Relaxed point defects in Ca4Ta6O19 (I23)

Each is one defect in a periodic cell, named by the atoms that it adds and removes. Nearby atoms may have rearranged, and its site needn't be the most stable one. Unless it was free, the lattice is the bulk crystal's, which may come from another functional.

One interstitial P atom (Ca16O76PTa24, charge +2, atomic moments summing to 0.5 μB), loosely relaxed in r2SCAN:
117
Lattice="-9.2573 -9.2573 0 -9.2573 0 -9.2573 0 -9.2573 -9.2573" pbc="T T T"
O -13.822 -13.91 -17.23
Ca -10.507 -10.624 -17.15
Ca -16.121 -16.09 -16.093
O -9.506 -11.926 -15.472
O -9.124 -6.611 -15.461
Ca -12.52 -15.084 -15.227
Ca -15.267 -12.522 -15.137
O -9.468 -9.343 -15.12
O -7.325 -10.888 -14.09
O -11.297 -7.685 -14.038
O -17.274 -13.917 -13.937
O -13.976 -13.934 -13.918
O -10.559 -13.921 -13.92
O -13.938 -10.577 -13.908
Ta -12.377 -9.321 -13.928
Ta -9.332 -7.785 -13.948
Ta -9.322 -10.859 -13.827
Ta -6.214 -9.359 -13.753
O -7.298 -7.68 -13.83
O -13.917 -17.227 -13.722
O -11.286 -10.913 -13.571
Ca -12.675 -12.62 -12.56
O -9.192 -9.294 -12.591
Ca -15.148 -15.266 -12.503
Ta -9.285 -13.915 -12.375
Ta -9.264 -4.711 -12.407
O -9.457 -6.655 -12.326
O -9.064 -11.944 -12.241
O -15.527 -9.467 -11.928
O -12.35 -9.076 -11.903
O -6.251 -9.461 -11.823
O -2.932 -9.018 -11.833
O -7.647 -14.081 -11.289
O -10.908 -13.652 -11.285
O -7.67 -4.796 -11.272
O -10.873 -4.478 -11.268
Ca -17.057 -10.945 -10.902
Ta -13.916 -9.251 -10.877
O -14.191 -7.298 -10.866
O -13.771 -11.226 -10.845
O -4.407 -11.242 -10.837
O -4.817 -7.321 -10.816
Ta -4.569 -9.29 -10.741
Ca -10.395 -17.082 -10.58
Ca -7.961 -10.586 -10.558
Ca -10.502 -7.933 -10.599
O -13.852 -13.91 -10.548
O -18.145 -9.364 -9.57
O -11.891 -15.506 -9.488
O -9.308 -15.116 -9.459
O -6.595 -12.326 -9.459
O -11.881 -6.286 -9.461
O -6.602 -3.107 -9.476
Ta -7.736 -13.912 -9.332
Ta -10.831 -13.842 -9.326
Ta -13.904 -12.37 -9.261
O -9.267 -9.268 -9.276
O -12.809 -9.18 -9.261
Ta -13.813 -6.185 -9.319
O -9.258 -5.94 -9.304
Ta -7.712 -4.717 -9.273
Ta -10.798 -4.595 -9.319
O -9.259 -3.372 -9.303
O -9.279 -12.582 -9.191
Ta -4.628 -12.361 -9.213
O -15.481 -9.314 -9.221
O -5.874 -9.282 -9.229
O -3.327 -9.303 -9.209
Ta -4.575 -6.202 -9.237
O -6.548 -15.385 -9.076
O -11.929 -12.234 -9.083
O -6.583 -6.265 -9.069
O -11.89 -3.005 -9.037
P -16.965 -9.086 -8.506
Ca -10.483 -10.614 -7.964
Ca -7.961 -7.971 -7.973
O -4.621 -4.645 -7.975
O -14.127 -11.22 -7.686
Ta -4.642 -9.282 -7.683
O -4.854 -11.26 -7.621
Ta -13.809 -9.294 -7.593
O -13.833 -7.258 -7.626
O -4.398 -7.315 -7.636
O -10.91 -14.122 -7.347
O -7.684 -13.847 -7.285
O -10.839 -4.841 -7.331
O -7.672 -4.426 -7.312
O -3.005 -9.551 -6.601
O -12.276 -9.43 -6.555
O -6.273 -9.08 -6.619
O -15.336 -9.066 -6.471
O -9.473 -11.925 -6.268
O -9.043 -6.613 -6.276
Ta -9.366 -13.882 -6.222
Ta -9.265 -4.636 -6.211
O -9.285 -9.261 -5.972
Ca -5.977 -3.358 -5.957
Ca -3.336 -5.94 -5.903
O -11.256 -7.618 -4.868
O -7.341 -10.86 -4.782
Ta -9.358 -10.797 -4.659
Ta -6.228 -9.261 -4.656
Ta -9.275 -7.722 -4.7
O -1.341 -4.676 -4.677
O -8 -4.625 -4.651
O -4.649 -8.03 -4.648
O -4.664 -4.628 -4.64
O -11.294 -10.838 -4.452
Ta -12.369 -9.166 -4.501
O -4.623 -1.265 -4.543
O -7.306 -7.657 -4.448
O -9.299 -9.26 -3.411
Ca -5.988 -5.927 -3.364
Ca -3.352 -3.329 -3.328
O -9.168 -11.975 -3.127
O -9.467 -6.618 -3.071
O -4.555 -4.63 -1.278

One interstitial P atom (Ca16O76PTa24, charge +4, atomic moments summing to 0.6 μB), loosely relaxed in r2SCAN:
117
Lattice="-9.2573 -9.2573 0 -9.2573 0 -9.2573 0 -9.2573 -9.2573" pbc="T T T"
O -14.73 -14.028 -17.693
Ca -10.405 -10.27 -17.027
Ca -16.025 -16.049 -15.905
O -9.477 -11.925 -15.457
O -9.062 -6.6 -15.385
Ca -12.503 -15.414 -15.167
Ca -15.238 -12.553 -15.085
O -9.398 -9.335 -15.086
O -7.283 -10.889 -14.078
O -11.258 -7.701 -14.081
O -13.911 -14.065 -13.961
O -13.878 -17.269 -13.912
O -13.877 -10.615 -13.905
Ta -12.326 -9.35 -13.921
Ta -9.317 -7.755 -13.857
O -17.239 -13.9 -13.847
O -10.521 -13.895 -13.807
Ta -9.246 -10.851 -13.822
Ta -6.161 -9.314 -13.837
O -7.266 -7.67 -13.777
O -11.221 -10.919 -13.593
Ca -12.54 -12.656 -12.683
O -9.158 -9.293 -12.559
Ca -15.196 -15.213 -12.431
Ta -9.126 -13.886 -12.284
O -9.462 -6.626 -12.273
Ta -9.204 -4.655 -12.296
O -9.032 -11.945 -12.173
O -3.057 -9.16 -11.958
O -15.464 -9.52 -11.943
O -6.188 -9.394 -11.903
O -12.254 -9.044 -11.938
Ca -11.538 -16.257 -11.529
O -10.835 -13.877 -11.209
O -7.662 -4.832 -11.165
O -10.829 -4.436 -11.172
O -7.614 -14.243 -11.088
O -4.498 -11.31 -10.994
O -13.581 -11.289 -10.909
Ta -13.822 -9.348 -10.873
O -14.255 -7.331 -10.94
Ta -4.563 -9.319 -10.778
O -4.622 -7.309 -10.827
O -13.911 -13.932 -10.559
Ca -17.117 -10.505 -10.634
Ca -7.966 -10.363 -10.622
Ca -10.588 -7.946 -10.511
P -8.358 -16.595 -9.629
O -6.73 -12.127 -9.616
Ta -13.811 -6.288 -9.456
O -6.627 -3.028 -9.453
O -11.946 -15.448 -9.379
Ta -13.956 -12.399 -9.353
Ta -4.72 -12.373 -9.437
O -11.952 -6.205 -9.432
O -9.269 -15.393 -9.273
O -15.13 -9.481 -9.347
O -5.912 -9.258 -9.271
O -12.646 -9.028 -9.31
O -8.816 -17.959 -9.164
Ta -10.889 -13.835 -9.221
Ta -7.538 -13.775 -9.164
O -3.379 -9.514 -9.234
O -9.283 -9.222 -9.207
O -9.275 -5.879 -9.202
Ta -7.738 -4.657 -9.164
Ta -10.773 -4.533 -9.227
O -9.295 -3.275 -9.176
O -9.208 -12.809 -9.148
O -11.908 -12.289 -9.076
O -6.626 -6.263 -9.071
Ta -4.663 -6.251 -9.124
O -7.018 -15.984 -9.047
O -12.109 -3.177 -8.952
O -4.648 -4.651 -7.992
Ca -7.957 -7.963 -7.899
Ca -10.531 -10.466 -7.829
Ta -13.981 -9.329 -7.788
O -4.959 -11.404 -7.703
O -13.988 -11.257 -7.69
Ta -4.694 -9.465 -7.712
O -4.441 -7.419 -7.651
O -13.913 -7.188 -7.711
O -10.883 -14.173 -7.276
O -7.679 -13.877 -7.215
O -10.898 -4.874 -7.241
O -7.681 -4.449 -7.236
O -12.319 -9.312 -6.658
O -3.039 -9.564 -6.621
O -6.263 -9.163 -6.617
O -15.452 -9.068 -6.592
O -9.403 -11.944 -6.256
O -9.1 -6.61 -6.18
Ta -9.384 -13.875 -6.108
Ta -9.337 -4.633 -6.123
Ca -5.888 -3.329 -5.965
O -9.349 -9.285 -5.904
Ca -3.364 -6.067 -5.925
O -7.28 -10.901 -4.835
Ta -12.344 -9.361 -4.708
O -4.617 -8.053 -4.667
O -4.622 -4.682 -4.699
O -4.626 -1.335 -4.678
Ta -9.221 -10.843 -4.587
Ta -6.165 -9.283 -4.637
Ta -9.215 -7.767 -4.621
O -11.238 -7.684 -4.615
O -7.955 -4.64 -4.572
O -1.315 -4.608 -4.578
O -11.217 -10.916 -4.498
O -7.251 -7.675 -4.487
O -9.109 -9.326 -3.36
Ca -5.953 -5.944 -3.431
Ca -3.274 -3.442 -3.4
O -9.067 -11.929 -2.975
O -9.39 -6.618 -3.048
O -4.577 -4.679 -1.423

One interstitial N atom (Ca16NO76Ta24, charge -3), loosely relaxed in r2SCAN:
117
Lattice="-9.2573 -9.2573 0 -9.2573 0 -9.2573 0 -9.2573 -9.2573" pbc="T T T"
Ca -10.59 -10.34 -17.364
Ca -17.442 -17.366 -17.184
O -13.907 -13.886 -17.211
O -9.467 -11.877 -15.478
O -9.113 -6.534 -15.302
Ca -12.599 -15.177 -15.176
Ca -15.241 -12.59 -15.147
O -8.998 -9.235 -15.029
O -7.222 -10.941 -14.065
O -11.133 -7.824 -14.022
O -13.887 -17.209 -13.872
O -13.894 -13.88 -13.884
O -10.564 -13.864 -13.886
O -17.16 -13.812 -13.857
Ta -9.203 -10.8 -13.876
Ta -6.179 -9.3 -13.867
O -13.916 -10.61 -13.811
Ta -12.366 -9.287 -13.839
O -11.195 -10.838 -13.674
Ta -9.165 -7.715 -13.736
O -7.212 -7.616 -13.567
Ca -12.628 -12.531 -12.598
Ca -15.184 -15.14 -12.534
O -9.199 -9.277 -12.489
Ta -9.218 -13.866 -12.336
O -9.005 -11.897 -12.266
Ta -9.26 -4.552 -12.332
O -9.471 -6.55 -12.226
O -6.249 -9.511 -11.898
O -15.474 -9.42 -11.868
O -3.04 -9.049 -11.88
O -12.242 -9.079 -11.848
O -7.579 -14.069 -11.295
O -10.901 -13.566 -11.302
O -7.662 -4.782 -11.215
O -10.878 -4.415 -11.229
O -4.449 -11.291 -10.938
O -13.729 -11.216 -10.857
Ta -4.64 -9.31 -10.799
Ta -13.846 -9.226 -10.756
O -14.075 -7.275 -10.821
O -4.846 -7.319 -10.842
Ca -17.047 -10.725 -10.737
O -13.965 -13.858 -10.612
Ca -7.984 -10.531 -10.532
Ca -10.58 -7.909 -10.511
Ca -10.42 -17.18 -10.322
O -9.284 -15.03 -9.51
O -6.619 -12.271 -9.519
O -18.235 -9.539 -9.544
O -11.984 -15.297 -9.387
O -11.941 -6.233 -9.446
O -6.65 -3.035 -9.425
Ta -7.722 -13.875 -9.313
Ta -10.803 -13.732 -9.349
O -9.239 -12.485 -9.319
Ta -13.967 -12.33 -9.258
Ta -4.651 -12.336 -9.3
O -6.032 -9.316 -9.279
Ta -4.686 -6.147 -9.291
Ta -10.855 -4.614 -9.265
O -9.297 -3.405 -9.257
O -3.486 -9.502 -9.237
O -15.108 -9.256 -9.223
O -12.57 -9.244 -9.217
O -9.297 -9.217 -9.22
Ta -13.931 -6.177 -9.189
O -9.302 -5.942 -9.247
Ta -7.764 -4.66 -9.226
O -6.64 -15.478 -9.051
O -6.673 -6.269 -9.078
O -11.967 -12.222 -9.039
O -11.953 -3.027 -9.047
N -1.15 -8.117 -8.1
O -4.779 -4.606 -8.037
Ca -10.606 -10.505 -7.935
Ca -8.007 -7.933 -7.911
O -4.504 -7.378 -7.825
Ta -13.905 -9.263 -7.666
Ta -4.784 -9.346 -7.718
O -4.952 -11.301 -7.622
O -14.104 -11.228 -7.64
O -13.684 -7.274 -7.602
O -10.687 -14.013 -7.381
O -7.673 -13.67 -7.323
O -10.916 -4.834 -7.275
O -7.698 -4.437 -7.276
Ca -2.36 -6.897 -6.908
O -12.286 -9.446 -6.578
O -15.489 -9.048 -6.565
O -3.221 -9.398 -6.536
O -6.293 -9.043 -6.549
O -9.432 -11.845 -6.274
Ta -9.223 -13.836 -6.15
O -9.068 -6.575 -6.23
Ta -9.33 -4.587 -6.177
O -9.271 -9.215 -5.948
Ca -5.931 -3.415 -5.943
O -7.299 -10.855 -4.783
O -11.239 -7.603 -4.837
Ta -9.29 -10.754 -4.67
Ta -6.182 -9.258 -4.552
Ta -12.34 -9.185 -4.589
Ta -9.25 -7.664 -4.61
O -8.028 -4.611 -4.644
O -1.22 -4.486 -4.612
O -4.615 -1.232 -4.616
O -4.648 -8.035 -4.486
O -4.79 -4.467 -4.468
O -11.24 -10.818 -4.442
O -7.285 -7.637 -4.415
O -9.25 -9.223 -3.408
Ca -3.317 -3.325 -3.414
Ca -5.842 -5.944 -3.329
O -9.097 -11.868 -3.044
O -9.473 -6.562 -3.031
O -4.641 -4.645 -1.233

One interstitial N atom (Ca16NO76Ta24, charge -1), loosely relaxed in r2SCAN:
117
Lattice="-9.2573 -9.2573 0 -9.2573 0 -9.2573 0 -9.2573 -9.2573" pbc="T T T"
N -18.415 -18.436 -18.421
Ca -17.153 -17.219 -17.179
O -13.905 -13.884 -17.211
Ca -10.572 -10.55 -17.212
O -9.459 -11.92 -15.461
O -9.029 -6.616 -15.462
Ca -12.57 -15.196 -15.173
Ca -15.172 -12.585 -15.191
O -9.237 -9.265 -15.114
O -7.265 -10.864 -14.087
O -11.221 -7.663 -14.091
O -13.875 -17.221 -13.89
O -17.211 -13.923 -13.879
O -13.871 -13.883 -13.872
O -10.523 -13.889 -13.882
Ta -9.248 -10.811 -13.868
O -13.88 -10.538 -13.874
Ta -12.335 -9.259 -13.871
Ta -6.157 -9.269 -13.875
Ta -9.245 -7.725 -13.86
O -11.225 -10.861 -13.654
O -7.268 -7.668 -13.65
Ca -15.188 -15.196 -12.583
Ca -12.572 -12.581 -12.561
O -9.249 -9.267 -12.565
Ta -9.245 -13.899 -12.336
O -9.025 -11.918 -12.272
O -9.469 -6.616 -12.263
Ta -9.243 -4.639 -12.331
O -15.462 -9.469 -11.903
O -6.222 -9.48 -11.897
O -12.276 -9.035 -11.898
O -3.067 -9.004 -11.905
O -7.638 -14.103 -11.235
O -10.85 -13.669 -11.23
O -7.648 -4.86 -11.218
O -10.83 -4.411 -11.215
O -14.092 -7.274 -10.851
O -13.653 -11.228 -10.844
O -4.392 -11.214 -10.821
Ta -13.877 -9.252 -10.783
Ta -4.637 -9.236 -10.77
O -4.864 -7.26 -10.843
Ca -17.226 -10.583 -10.557
Ca -7.952 -10.558 -10.558
Ca -10.518 -17.168 -10.538
O -13.864 -13.882 -10.522
Ca -10.56 -7.966 -10.548
O -6.595 -12.282 -9.48
O -11.905 -6.237 -9.468
O -6.588 -3.056 -9.464
O -11.906 -15.463 -9.449
O -9.252 -15.127 -9.281
Ta -10.792 -13.863 -9.25
Ta -7.702 -13.874 -9.258
O -9.254 -9.265 -9.257
Ta -13.881 -6.165 -9.25
O -9.245 -12.576 -9.25
Ta -13.883 -12.332 -9.243
Ta -4.614 -12.332 -9.235
O -12.559 -9.253 -9.244
O -15.109 -9.243 -9.239
O -5.952 -9.234 -9.233
O -3.412 -9.202 -9.224
Ta -4.608 -6.17 -9.235
O -9.239 -5.958 -9.242
Ta -10.78 -4.651 -9.237
Ta -7.696 -4.655 -9.238
O -9.237 -3.413 -9.201
O -6.592 -15.471 -9.041
O -11.899 -12.273 -9.023
O -6.586 -6.24 -9.009
O -11.917 -3.085 -9.005
Ca -7.943 -7.963 -7.968
O -4.621 -4.618 -7.96
Ca -10.535 -10.556 -7.936
Ta -13.836 -9.25 -7.693
Ta -4.65 -9.231 -7.682
O -14.086 -11.229 -7.645
O -4.854 -11.219 -7.648
O -13.651 -7.273 -7.645
O -4.409 -7.257 -7.617
O -10.837 -14.112 -7.275
O -7.648 -13.672 -7.279
O -10.845 -4.88 -7.26
O -7.623 -4.412 -7.26
O -12.26 -9.48 -6.583
O -3.052 -9.467 -6.583
O -15.439 -9.056 -6.582
O -6.245 -9.018 -6.584
Ta -9.238 -13.908 -6.165
O -9.467 -11.928 -6.225
O -8.997 -6.602 -6.244
Ta -9.235 -4.625 -6.173
O -9.249 -9.258 -5.959
Ca -3.296 -5.925 -5.907
Ca -5.912 -3.32 -5.93
O -7.253 -10.865 -4.87
O -11.206 -7.658 -4.847
Ta -9.223 -7.716 -4.659
Ta -9.231 -10.804 -4.643
Ta -6.172 -9.251 -4.606
Ta -12.324 -9.24 -4.591
O -4.619 -7.977 -4.614
O -1.267 -4.651 -4.622
O -7.963 -4.629 -4.621
O -4.6 -4.607 -4.605
O -4.606 -1.28 -4.605
O -11.206 -10.831 -4.385
O -7.246 -7.626 -4.415
O -9.151 -9.254 -3.419
Ca -5.915 -5.927 -3.319
Ca -3.297 -3.294 -3.287
O -9.012 -11.94 -3.08
O -9.452 -6.605 -3.058
O -4.615 -4.622 -1.268
O -0.776 -0.746 -0.77

One interstitial N atom (Ca16NO76Ta24, charge +1, atomic moments summing to 1.4 μB), loosely relaxed in r2SCAN:
117
Lattice="-9.2573 -9.2573 0 -9.2573 0 -9.2573 0 -9.2573 -9.2573" pbc="T T T"
O -13.856 -13.904 -17.231
Ca -10.714 -10.688 -17.034
Ca -16.808 -16.833 -16.803
O -9.467 -11.909 -15.473
O -9.109 -6.592 -15.426
Ca -12.581 -15.202 -15.219
Ca -15.212 -12.606 -15.173
O -9.327 -9.274 -15.106
O -7.293 -10.871 -14.078
O -11.254 -7.648 -14.065
O -13.884 -17.248 -13.868
O -17.229 -13.875 -13.883
O -13.886 -13.92 -13.89
O -10.528 -13.877 -13.889
Ta -9.263 -10.807 -13.857
O -13.884 -10.549 -13.876
Ta -12.343 -9.269 -13.87
Ta -6.165 -9.295 -13.861
Ta -9.296 -7.727 -13.84
O -7.289 -7.682 -13.782
O -11.241 -10.884 -13.676
Ca -15.175 -15.233 -12.577
Ca -12.568 -12.613 -12.587
O -9.247 -9.264 -12.557
Ta -9.237 -13.875 -12.351
O -9.447 -6.603 -12.257
Ta -9.24 -4.629 -12.336
O -9.068 -11.913 -12.247
O -15.468 -9.473 -11.906
O -6.247 -9.452 -11.896
O -12.243 -9.063 -11.905
O -3.053 -9.083 -11.907
O -7.635 -14.077 -11.246
O -10.856 -13.761 -11.233
O -7.638 -4.826 -11.23
O -10.851 -4.413 -11.23
Ca -10.833 -16.899 -10.859
O -13.666 -11.248 -10.877
O -14.067 -7.297 -10.874
O -4.431 -11.248 -10.843
Ta -13.848 -9.273 -10.809
Ta -4.643 -9.293 -10.774
O -4.78 -7.296 -10.841
Ca -17.039 -10.71 -10.701
O -13.88 -13.904 -10.533
Ca -7.959 -10.56 -10.549
Ca -10.558 -7.97 -10.539
O -6.587 -3.037 -9.475
O -11.92 -15.465 -9.415
O -6.595 -12.284 -9.436
O -11.885 -6.242 -9.448
O -9.256 -15.143 -9.28
Ta -7.714 -13.875 -9.283
Ta -13.869 -12.359 -9.271
O -15.095 -9.306 -9.271
O -12.547 -9.253 -9.263
O -9.25 -9.261 -9.252
Ta -13.846 -6.183 -9.293
O -9.247 -5.904 -9.254
Ta -10.786 -4.62 -9.271
O -9.243 -3.347 -9.263
Ta -10.789 -13.868 -9.243
O -9.25 -12.58 -9.249
Ta -4.626 -12.357 -9.229
O -5.942 -9.258 -9.241
O -3.392 -9.278 -9.233
Ta -4.638 -6.186 -9.229
Ta -7.704 -4.642 -9.245
O -6.571 -15.45 -9.106
O -11.899 -12.273 -9.071
O -6.607 -6.248 -9.048
O -11.903 -3.024 -9.03
N -8.777 -0.043 -8.801
Ca -10.535 -10.564 -7.953
Ca -7.943 -7.972 -7.961
O -4.632 -4.632 -7.972
O -14.052 -11.259 -7.655
Ta -13.837 -9.301 -7.728
Ta -4.657 -9.263 -7.694
O -13.759 -7.298 -7.67
O -4.831 -11.245 -7.63
O -4.433 -7.291 -7.632
O -10.864 -14.081 -7.276
O -7.658 -13.789 -7.281
O -10.851 -4.818 -7.285
O -7.647 -4.405 -7.283
O -12.253 -9.451 -6.596
O -3.042 -9.469 -6.589
O -15.417 -9.125 -6.583
O -6.254 -9.061 -6.594
O -9.042 -6.6 -6.256
Ta -9.277 -13.867 -6.162
O -9.439 -11.908 -6.246
Ta -9.251 -4.624 -6.178
O -9.249 -9.261 -5.94
Ca -3.321 -5.939 -5.927
Ca -5.92 -3.33 -5.937
O -7.274 -10.874 -4.821
O -11.22 -7.662 -4.773
Ta -9.225 -7.719 -4.675
Ta -9.257 -10.799 -4.627
Ta -12.342 -9.267 -4.626
Ta -6.172 -9.268 -4.624
O -4.627 -7.994 -4.615
O -7.967 -4.615 -4.638
O -4.624 -4.637 -4.628
O -1.278 -4.612 -4.612
O -4.618 -1.306 -4.611
O -11.221 -10.864 -4.418
O -7.262 -7.653 -4.431
O -9.22 -9.259 -3.388
Ca -5.927 -5.944 -3.332
Ca -3.326 -3.33 -3.319
O -9.413 -6.594 -3.074
O -9.033 -11.911 -3.026
O -4.598 -4.627 -1.281
O -0.452 -0.083 -0.4

One interstitial N atom (Ca16NO76Ta24, charge +3), loosely relaxed in r2SCAN:
117
Lattice="-9.2573 -9.2573 0 -9.2573 0 -9.2573 0 -9.2573 -9.2573" pbc="T T T"
N -17.958 -17.448 -17.977
O -13.82 -13.918 -17.246
Ca -10.539 -10.654 -16.957
Ca -16.241 -16.304 -16.236
O -9.111 -6.541 -15.454
O -9.439 -11.918 -15.38
Ca -12.522 -15.136 -15.257
Ca -15.228 -12.519 -15.104
O -9.456 -9.326 -15.095
O -11.301 -7.64 -14.105
O -17.268 -13.794 -13.963
O -7.349 -10.881 -14.02
O -13.921 -10.538 -13.96
Ta -12.371 -9.306 -13.961
Ta -9.363 -7.721 -13.971
O -13.939 -17.26 -13.944
O -13.915 -13.946 -13.948
Ta -6.217 -9.324 -13.876
O -7.304 -7.677 -13.914
O -10.614 -13.848 -13.813
O -11.29 -10.912 -13.652
Ta -9.319 -10.819 -13.73
Ca -15.202 -15.231 -12.628
Ca -12.584 -12.68 -12.637
O -9.218 -9.234 -12.551
O -9.453 -6.575 -12.373
Ta -9.266 -4.613 -12.428
Ta -9.424 -13.91 -12.248
O -9.102 -11.922 -12.151
O -15.449 -9.467 -11.963
O -3.087 -9.178 -12.004
O -12.238 -9.033 -11.981
O -6.259 -9.391 -11.929
O -7.657 -4.814 -11.259
O -10.838 -4.408 -11.231
O -7.884 -14.167 -11.047
O -10.804 -13.705 -10.967
O -13.581 -11.25 -10.993
O -4.773 -7.306 -10.981
Ca -10.776 -17.239 -10.862
O -4.491 -11.288 -10.858
Ta -13.809 -9.236 -10.899
O -14.118 -7.287 -10.912
Ta -4.618 -9.351 -10.841
Ca -17.021 -10.632 -10.678
O -13.819 -13.892 -10.643
Ca -7.908 -10.368 -10.612
Ca -10.524 -7.92 -10.631
O -11.845 -15.626 -9.537
O -11.89 -6.206 -9.452
O -6.548 -3.057 -9.524
Ta -13.877 -12.292 -9.424
O -6.677 -12.196 -9.373
O -15.136 -9.527 -9.388
Ta -4.583 -6.273 -9.391
O -9.243 -9.188 -9.267
O -5.933 -9.214 -9.302
O -3.38 -9.22 -9.322
O -12.628 -9.144 -9.316
Ta -13.816 -6.223 -9.326
O -9.225 -5.905 -9.28
Ta -10.74 -4.588 -9.262
Ta -7.713 -4.631 -9.308
O -9.224 -3.31 -9.255
O -9.136 -16.408 -9.218
Ta -7.528 -13.837 -9.188
Ta -4.562 -12.362 -9.197
O -9.234 -0.018 -9.246
O -6.577 -15.471 -9.101
O -11.837 -12.043 -9.091
Ta -11.263 -13.853 -8.994
O -6.506 -6.131 -9.037
O -11.898 -2.987 -9.049
O -9.353 -13.461 -8.687
O -4.072 -4.644 -8.26
Ca -7.953 -7.883 -7.958
Ca -10.582 -10.335 -7.877
Ta -13.991 -9.387 -7.813
Ta -4.68 -9.23 -7.753
O -14.066 -11.354 -7.697
O -4.873 -11.217 -7.679
O -13.928 -7.331 -7.698
O -4.442 -7.263 -7.713
O -10.78 -4.762 -7.292
O -7.649 -4.401 -7.285
O -7.438 -13.91 -7.165
O -11.039 -14.271 -7.118
O -3.044 -9.479 -6.667
O -12.372 -9.439 -6.687
O -6.259 -9.002 -6.651
O -15.488 -9.216 -6.623
O -9.413 -11.861 -6.355
Ta -9.286 -13.791 -6.323
O -9.08 -6.581 -6.232
Ta -9.175 -4.598 -6.118
O -9.316 -9.238 -5.934
Ca -5.964 -3.219 -5.855
Ca -3.473 -6.032 -5.85
O -7.324 -10.797 -4.865
O -11.281 -7.659 -4.842
Ta -12.401 -9.244 -4.746
Ta -6.204 -9.213 -4.667
O -4.634 -7.988 -4.688
Ta -9.285 -7.713 -4.673
O -1.258 -4.462 -4.679
O -4.676 -1.328 -4.664
O -11.256 -10.85 -4.554
Ta -9.299 -10.813 -4.627
O -4.713 -4.606 -4.606
O -8.014 -4.642 -4.53
O -7.322 -7.64 -4.414
O -9.307 -9.267 -3.371
Ca -3.297 -3.3 -3.425
Ca -6.076 -5.83 -3.283
O -9.559 -6.625 -3.051
O -9.042 -11.872 -3.017
O -4.809 -4.631 -1.245

One interstitial N atom (Ca16NO76Ta24, charge -2, atomic moments summing to 0.8 μB), loosely relaxed in r2SCAN:
117
Lattice="-9.2573 -9.2573 0 -9.2573 0 -9.2573 0 -9.2573 -9.2573" pbc="T T T"
Ca -10.615 -10.428 -17.348
Ca -17.348 -17.346 -17.158
O -13.917 -13.887 -17.212
O -9.473 -11.869 -15.484
O -9.129 -6.548 -15.327
Ca -12.6 -15.175 -15.175
Ca -15.241 -12.599 -15.15
O -8.999 -9.229 -15.032
O -7.227 -10.935 -14.059
O -11.134 -7.816 -14.046
O -13.886 -17.21 -13.862
O -13.893 -13.879 -13.881
O -10.563 -13.855 -13.888
O -17.171 -13.83 -13.862
Ta -9.207 -10.79 -13.879
Ta -6.176 -9.303 -13.858
O -13.91 -10.601 -13.829
Ta -12.367 -9.275 -13.835
O -11.196 -10.827 -13.679
Ta -9.162 -7.708 -13.733
O -7.213 -7.615 -13.575
Ca -12.622 -12.53 -12.603
Ca -15.176 -15.145 -12.533
O -9.207 -9.268 -12.493
Ta -9.214 -13.856 -12.34
O -9.017 -11.889 -12.267
Ta -9.256 -4.548 -12.331
O -9.477 -6.547 -12.226
O -6.249 -9.5 -11.892
O -15.488 -9.433 -11.864
O -12.249 -9.07 -11.852
O -3.033 -9.043 -11.872
O -7.583 -14.059 -11.29
O -10.902 -13.576 -11.301
O -7.659 -4.786 -11.215
O -10.876 -4.416 -11.229
O -4.455 -11.287 -10.933
O -13.724 -11.214 -10.86
Ta -4.638 -9.307 -10.792
Ta -13.857 -9.228 -10.757
O -14.084 -7.278 -10.817
O -4.841 -7.319 -10.83
Ca -17.089 -10.683 -10.694
O -13.946 -13.862 -10.602
Ca -7.986 -10.528 -10.53
Ca -10.583 -7.914 -10.512
Ca -10.431 -17.154 -10.422
O -9.288 -15.031 -9.514
O -6.626 -12.268 -9.505
O -18.293 -9.48 -9.484
O -11.97 -15.323 -9.379
Ta -10.81 -13.731 -9.352
O -11.945 -6.233 -9.443
O -6.654 -3.023 -9.437
Ta -7.728 -13.877 -9.309
O -9.248 -12.492 -9.309
Ta -13.969 -12.329 -9.263
Ta -4.66 -12.34 -9.303
O -6.024 -9.309 -9.271
Ta -4.687 -6.147 -9.279
Ta -10.854 -4.621 -9.271
O -9.3 -3.393 -9.256
O -3.485 -9.507 -9.231
O -15.12 -9.255 -9.22
O -12.58 -9.246 -9.218
O -9.297 -9.217 -9.218
Ta -13.935 -6.178 -9.186
O -9.3 -5.933 -9.247
Ta -7.762 -4.652 -9.228
O -6.669 -6.263 -9.074
O -6.647 -15.483 -9.046
O -11.97 -12.225 -9.038
O -11.959 -3.037 -9.048
N -1.075 -8.186 -8.181
O -4.784 -4.601 -8.037
Ca -10.601 -10.509 -7.933
Ca -8.006 -7.929 -7.915
O -4.479 -7.379 -7.816
Ta -13.897 -9.269 -7.664
Ta -4.786 -9.35 -7.71
O -4.941 -11.3 -7.618
O -14.102 -11.228 -7.642
O -13.69 -7.277 -7.604
O -10.698 -14.042 -7.381
O -7.685 -13.675 -7.321
O -10.915 -4.828 -7.278
O -7.702 -4.429 -7.279
Ca -2.295 -6.964 -6.969
O -12.283 -9.442 -6.574
O -15.48 -9.049 -6.559
O -3.193 -9.383 -6.549
O -6.292 -9.039 -6.548
O -9.442 -11.85 -6.267
O -9.072 -6.57 -6.232
Ta -9.333 -4.582 -6.179
Ta -9.237 -13.835 -6.149
O -9.27 -9.217 -5.937
Ca -5.927 -3.418 -5.943
O -7.301 -10.859 -4.788
O -11.237 -7.603 -4.829
Ta -9.288 -10.756 -4.661
Ta -12.338 -9.183 -4.585
Ta -9.244 -7.664 -4.619
O -8.03 -4.606 -4.646
O -1.222 -4.479 -4.606
O -4.613 -1.23 -4.608
Ta -6.185 -9.263 -4.549
O -4.655 -8.035 -4.481
O -4.793 -4.465 -4.466
O -11.237 -10.813 -4.434
O -7.286 -7.64 -4.416
O -9.254 -9.219 -3.396
Ca -3.318 -3.329 -3.419
Ca -5.839 -5.942 -3.332
O -9.086 -11.863 -3.029
O -9.47 -6.557 -3.039
O -4.65 -4.646 -1.232
